Relaxed point defects in SiBe2O4 (R-3)

Each is one defect in a periodic cell, named by the atoms that it adds and removes. Nearby atoms may have rearranged, and its site needn't be the most stable one. Unless it was free, the lattice is the bulk crystal's, which may come from another functional.

One interstitial Cl atom (Be24ClO48Si12, charge -1), relaxed in r2SCAN:
85
Lattice="6.2332 3.5988 -5.4942 -6.2332 3.5988 -5.4942 0 7.1975 5.4942" pbc="T T T"
O -1.834 5.894 -8.939
O 2.048 6.256 -8.94
O -0.206 9.438 -8.939
Be -1.406 5.115 -7.565
Be 2.509 7.017 -7.565
O -2.042 8.126 -7.576
Be -1.095 9.457 -7.565
Be 1.111 4.895 -6.172
O -1.841 5.893 -6.167
O 2.053 6.251 -6.167
Be -2.544 7.386 -6.172
Be 1.441 9.307 -6.172
O -0.203 9.444 -6.167
Be -3.713 3.418 -4.81
O -2.097 3.626 -4.795
O 4.168 4.536 -4.808
O -4.384 4.919 -4.808
O 0.206 4.961 -4.796
Si -1.419 5.11 -4.799
Be 5.132 5.867 -4.81
Si 2.521 7.008 -4.8
O 4.145 7.164 -4.795
O -2.035 8.138 -4.796
O 1.837 8.49 -4.796
Si -1.093 9.471 -4.799
O -2.04 10.8 -4.795
O 0.223 12.133 -4.808
Be -1.411 12.303 -4.81
O 2.088 3.593 -3.443
Si 3.705 3.77 -3.442
Be 1.092 4.884 -3.434
Si -4.815 5.703 -3.442
O -1.857 5.888 -3.425
O 2.066 6.239 -3.426
O -4.161 7.192 -3.443
Be -2.545 7.409 -3.434
Be 1.461 9.296 -3.434
O -0.2 9.462 -3.425
O 2.081 10.804 -3.443
Si 1.118 12.115 -3.443
Si -1.112 2.262 -2.082
O -2.1 3.556 -2.08
O 0.2 4.771 -2.068
O -4.403 4.904 -2.083
O 4.206 7.195 -2.08
O -2.197 8.238 -2.068
O 2.005 8.58 -2.069
Si 4.833 8.699 -2.082
Si -3.714 10.628 -2.082
O -2.098 10.837 -2.081
O 0.22 12.157 -2.083
Be -1.463 5.052 -2.042
Be 2.592 6.999 -2.042
Be -1.121 9.538 -2.042
Cl 0.003 7.195 -0.855
Be 1.426 2.115 -0.71
O -0.221 2.232 -0.71
O 2.076 3.594 -0.689
Si 1.116 4.951 -0.701
O -2.092 5.745 -0.69
O 2.308 6.107 -0.691
O -4.153 7.202 -0.689
Si -2.498 7.356 -0.701
Be -5.109 8.505 -0.71
Si 1.39 9.281 -0.701
O 4.414 9.484 -0.71
O -0.207 9.738 -0.69
O -4.184 9.872 -0.711
O 2.085 10.791 -0.689
Be 3.691 10.969 -0.709
O 0.212 4.847 0.672
Be -1.432 5.059 0.658
Be 2.571 7.022 0.657
O -2.136 8.19 0.672
O 1.933 8.552 0.673
Be -1.131 9.507 0.657
Be 1.111 4.917 2.046
O -1.824 5.887 2.044
O 2.051 6.268 2.044
Be -2.526 7.376 2.047
Be 1.422 9.296 2.046
O -0.218 9.433 2.044
O 0.225 4.944 3.419
O -2.059 8.13 3.419
O 1.842 8.514 3.419

One interstitial Cl atom (Be24ClO48Si12, charge +1), loosely relaxed in r2SCAN:
85
Lattice="6.2332 3.5988 -5.4942 -6.2332 3.5988 -5.4942 0 7.1975 5.4942" pbc="T T T"
O -1.836 5.881 -8.918
O 2.017 6.247 -8.935
O -0.181 9.424 -8.906
Be -1.402 5.101 -7.551
Be 2.45 6.91 -7.563
O -2.032 8.124 -7.551
Be -1.079 9.451 -7.543
Be 1.088 4.928 -6.157
O -1.828 5.867 -6.155
O 2.027 6.267 -6.154
Be -2.464 7.351 -6.169
O -0.188 9.409 -6.153
Be 1.42 9.318 -6.123
Be -3.713 3.402 -4.801
O -2.078 3.565 -4.806
O 4.199 4.548 -4.789
O -4.385 4.913 -4.805
O 0.188 4.966 -4.754
Si -1.452 5.066 -4.784
Be 5.156 5.883 -4.793
Si 2.58 7.027 -4.812
O 4.197 7.206 -4.831
O -2.036 8.135 -4.789
O 1.874 8.497 -4.782
Si -1.084 9.467 -4.785
O -2.028 10.794 -4.775
O 0.206 12.13 -4.79
Be -1.418 12.303 -4.791
Be 1.24 4.896 -3.539
Si -4.796 5.729 -3.454
O -2.094 5.825 -3.475
O 2.219 6.2 -3.457
O -4.205 7.247 -3.453
Be -2.596 7.431 -3.457
O -0.211 2.29 -3.413
O 2.109 3.58 -3.425
Si 3.739 3.768 -3.426
Be 1.482 9.296 -3.419
O -0.185 9.436 -3.41
O 4.393 9.478 -3.433
O -4.147 9.874 -3.416
O 2.095 10.802 -3.434
Si 1.102 12.092 -3.429
Si -1.121 2.289 -2.06
O -2.164 3.543 -2.062
O -4.219 4.969 -2.084
Be -2.337 5.086 -2.057
O 0.396 5.075 -2.055
Cl -0.013 6.738 -2.117
O 4.233 7.192 -2.055
Si 4.821 8.71 -2.057
O 0.218 12.119 -2.057
Be 2.643 7.011 -2.036
O -2.149 8.194 -2.03
O 1.996 8.565 -2.027
Be -1.104 9.526 -2.032
Si -3.689 10.632 -2.047
O -2.07 10.813 -2.042
Be 1.426 2.083 -0.702
O -0.203 2.312 -0.708
O 2.109 3.58 -0.685
O -2.074 5.85 -0.676
O -4.221 7.23 -0.672
Si -2.611 7.409 -0.658
Be -5.164 8.55 -0.688
Si 1.465 9.324 -0.675
O -0.175 9.445 -0.695
O 4.374 9.484 -0.686
O -4.164 9.855 -0.69
O 2.082 10.832 -0.651
Be 3.72 10.992 -0.681
Si 1.263 4.935 -0.58
O 2.228 6.226 -0.641
O 0.229 5.02 0.654
Be -1.424 5.111 0.653
Be 2.59 7.055 0.714
O -2.045 8.127 0.683
O 1.868 8.516 0.686
Be -1.093 9.459 0.679
Be 1.094 4.989 2.094
Be -2.507 7.362 2.081
Be 1.419 9.286 2.074
O 0.212 4.998 3.438
O -2.039 8.139 3.442
O 1.851 8.51 3.441

One interstitial Cl atom (Be24ClO48Si12, charge +3), loosely relaxed in r2SCAN:
85
Lattice="6.2332 3.5988 -5.4942 -6.2332 3.5988 -5.4942 0 7.1975 5.4942" pbc="T T T"
O -1.836 5.887 -8.935
O 2.054 6.254 -8.936
O -0.212 9.433 -8.934
Be -1.402 5.122 -7.577
Be 2.502 7.017 -7.579
Be -1.092 9.442 -7.577
Be 1.119 4.928 -6.203
O -1.83 5.892 -6.169
O 2.057 6.255 -6.178
Be -2.519 7.363 -6.199
Be 1.41 9.286 -6.198
O -0.209 9.423 -6.171
Si 2.56 7.034 -4.852
Si -1.142 9.467 -4.852
Be -3.716 3.408 -4.8
O -2.079 3.602 -4.792
O 4.151 4.554 -4.807
O -4.352 4.922 -4.805
O 0.225 4.928 -4.812
Si -1.395 5.068 -4.849
Be 5.143 5.867 -4.802
O 4.169 7.193 -4.803
O -2.08 8.139 -4.807
O 1.862 8.507 -4.81
O -2.067 10.792 -4.791
O 0.21 12.105 -4.802
Be -1.419 12.307 -4.799
Be 1.146 4.805 -3.508
Be -2.645 7.43 -3.488
Be 1.513 9.362 -3.505
O -0.216 2.272 -3.42
O 2.093 3.56 -3.447
Si 3.72 3.764 -3.444
Si -4.83 5.689 -3.446
O -1.821 5.893 -3.419
O 2.095 6.24 -3.436
O -4.192 7.198 -3.449
O -0.221 9.418 -3.421
O 4.366 9.465 -3.417
O -4.15 9.844 -3.42
O 2.095 10.815 -3.447
Si 1.113 12.129 -3.444
Cl 0.004 7.192 -2.737
Si -1.11 2.259 -2.054
O -2.091 3.572 -2.052
O 4.154 4.545 -2.077
O -4.362 4.923 -2.082
O 0.224 4.974 -2.077
O -2.089 8.146 -2.061
O 1.82 8.494 -2.078
Si 4.834 8.698 -2.053
Si -3.716 10.624 -2.053
O -2.09 10.828 -2.05
O 0.218 12.116 -2.078
Be -1.517 5.025 -1.994
Be 2.651 6.955 -2.01
O 4.195 7.19 -2.049
Be -1.14 9.586 -1.992
Be 1.422 2.08 -0.698
O -0.208 2.282 -0.696
O 2.072 3.595 -0.706
O -1.86 5.879 -0.688
O 2.085 6.249 -0.689
O -4.165 7.195 -0.695
Be -5.139 8.521 -0.695
O -0.222 9.461 -0.686
O 4.356 9.465 -0.693
O -4.146 9.833 -0.692
O 2.082 10.785 -0.706
Be 3.72 10.979 -0.697
Si 1.148 4.919 -0.647
Si -2.558 7.352 -0.645
Si 1.4 9.32 -0.647
O 0.214 4.966 0.673
Be -1.406 5.101 0.7
Be 2.525 7.027 0.703
O -2.052 8.132 0.68
O 1.833 8.496 0.673
Be -1.116 9.461 0.705
Be 1.097 4.946 2.08
Be -2.499 7.37 2.081
Be 1.404 9.267 2.081
O 0.216 4.956 3.437
O -2.049 8.132 3.438
O 1.838 8.5 3.438

One interstitial Cl atom (Be24ClO48Si12, atomic moments summing to 0.9 μB), loosely relaxed in r2SCAN:
85
Lattice="6.2332 3.5988 -5.4942 -6.2332 3.5988 -5.4942 0 7.1975 5.4942" pbc="T T T"
O -1.845 5.887 -8.92
O 2.059 6.254 -8.92
O -0.212 9.45 -8.918
O 0.224 4.952 -7.55
Be -1.404 5.113 -7.553
Be 2.506 7.024 -7.554
O -2.049 8.124 -7.547
O 1.835 8.513 -7.549
Be -1.101 9.456 -7.546
Be 1.106 4.953 -6.154
O -1.835 5.876 -6.157
O 2.063 6.271 -6.158
Be -2.497 7.36 -6.153
Be 1.396 9.278 -6.146
O -0.223 9.432 -6.144
Be -3.71 3.403 -4.793
O -2.076 3.57 -4.817
O 4.187 4.547 -4.785
O -4.387 4.904 -4.786
O 0.194 4.959 -4.771
Si -1.442 5.071 -4.796
Be 5.144 5.886 -4.79
Si 2.57 7.015 -4.797
O 4.186 7.211 -4.816
O -2.046 8.139 -4.77
O 1.855 8.487 -4.768
Si -1.114 9.484 -4.782
O -2.076 10.8 -4.79
O 0.205 12.14 -4.78
Be -1.427 12.304 -4.788
Be 1.15 4.873 -3.465
O 2.198 6.167 -3.451
O -0.214 2.25 -3.428
O 2.095 3.567 -3.431
Si 3.715 3.773 -3.423
Si -4.823 5.697 -3.423
O -1.995 5.817 -3.449
O -4.2 7.203 -3.439
Be -2.59 7.395 -3.434
Be 1.479 9.327 -3.429
O -0.2 9.512 -3.417
O -4.176 9.865 -3.425
O 2.099 10.824 -3.435
Si 1.116 12.123 -3.424
Cl 0.022 7.091 -2.209
Si -1.106 2.274 -2.06
O -2.096 3.568 -2.056
Si 4.815 8.7 -2.055
Si -3.705 10.616 -2.053
O -2.088 10.831 -2.051
O 0.227 4.821 -2.036
Be -1.529 5.07 -2.04
Be 2.59 7.002 -2.041
O 4.199 7.192 -2.049
O -2.248 8.251 -2.032
O 2.049 8.627 -2.031
Be -1.13 9.537 -2.033
Be 1.432 2.074 -0.687
O -0.206 2.265 -0.695
O 2.105 3.564 -0.665
Si 1.163 4.883 -0.656
O -1.963 5.866 -0.689
O 2.154 6.184 -0.679
O -4.212 7.187 -0.655
Si -2.599 7.384 -0.68
Be -5.153 8.519 -0.682
Si 1.464 9.35 -0.68
O -0.175 9.496 -0.703
O 4.389 9.488 -0.684
O -4.181 9.853 -0.687
Be 3.722 10.996 -0.681
O 2.092 10.85 -0.647
O 0.219 4.977 0.664
Be -1.416 5.115 0.67
Be 2.535 7.021 0.68
O -2.047 8.125 0.666
O 1.846 8.508 0.665
Be -1.099 9.457 0.667
Be 1.098 4.946 2.079
O -1.833 5.887 2.068
Be -2.504 7.371 2.071
Be 1.413 9.274 2.071
O 0.208 4.956 3.442
O -2.046 8.14 3.441
O 1.847 8.5 3.44

One interstitial Cl atom (Be24ClO48Si12, charge +2, atomic moments summing to 0.9 μB), loosely relaxed in r2SCAN:
85
Lattice="6.2332 3.5988 -5.4942 -6.2332 3.5988 -5.4942 0 7.1975 5.4942" pbc="T T T"
O -1.839 5.881 -8.92
O 2.015 6.243 -8.936
O -0.173 9.421 -8.906
Be -1.401 5.104 -7.557
Be 2.453 6.893 -7.564
O -2.039 8.131 -7.553
Be -1.073 9.446 -7.549
Be 1.088 4.922 -6.171
O -1.83 5.87 -6.158
O 2.023 6.26 -6.154
Be -2.463 7.353 -6.176
O -0.183 9.414 -6.16
Be 1.419 9.322 -6.131
Be -3.712 3.401 -4.796
O -2.08 3.574 -4.795
O 4.187 4.55 -4.791
O -4.367 4.922 -4.805
O 0.193 4.961 -4.764
Si -1.444 5.064 -4.796
Be 5.156 5.876 -4.791
Si 2.572 7.031 -4.819
O 4.189 7.2 -4.824
O -2.041 8.14 -4.797
O 1.884 8.51 -4.793
Si -1.086 9.472 -4.797
O -2.034 10.792 -4.784
O 0.205 12.119 -4.796
Be -1.421 12.299 -4.791
Be 1.24 4.891 -3.562
Si -4.791 5.728 -3.456
O -2.028 5.842 -3.451
Be -2.598 7.433 -3.479
O -0.21 2.302 -3.408
O 2.104 3.589 -3.424
Si 3.739 3.768 -3.427
O 2.172 6.231 -3.448
O -4.193 7.246 -3.45
Be 1.465 9.307 -3.44
O -0.189 9.438 -3.418
O 4.379 9.469 -3.429
O -4.136 9.866 -3.412
O 2.093 10.795 -3.429
Si 1.099 12.089 -3.434
Si -1.118 2.283 -2.053
O -2.162 3.537 -2.054
O -4.193 4.974 -2.085
Be -2.379 5.068 -2.058
O 0.38 5.134 -2.053
Cl -0.049 6.764 -2.121
O 4.237 7.192 -2.057
Si 4.83 8.712 -2.055
O 0.217 12.111 -2.062
Be 2.673 6.992 -2.033
O -2.068 8.147 -2.035
O 1.902 8.505 -2.028
Be -1.086 9.56 -2.035
Si -3.691 10.634 -2.044
O -2.072 10.813 -2.043
Be 1.425 2.082 -0.703
O -0.201 2.32 -0.699
O 2.103 3.588 -0.694
O -2.017 5.859 -0.698
O -4.202 7.23 -0.682
Be -5.16 8.551 -0.685
Si 1.443 9.325 -0.654
O -0.189 9.455 -0.685
O 4.357 9.471 -0.689
O -4.146 9.844 -0.687
O 2.083 10.816 -0.667
Be 3.723 10.988 -0.684
Si 1.262 4.936 -0.557
O 2.199 6.245 -0.647
Si -2.6 7.409 -0.64
O 0.224 5.013 0.668
Be -1.422 5.097 0.673
Be 2.589 7.059 0.723
O -2.041 8.13 0.692
O 1.86 8.515 0.695
Be -1.097 9.468 0.695
Be 1.1 4.99 2.106
Be -2.508 7.36 2.092
Be 1.414 9.29 2.084
O 0.216 4.994 3.443
O -2.038 8.135 3.446
O 1.852 8.51 3.443
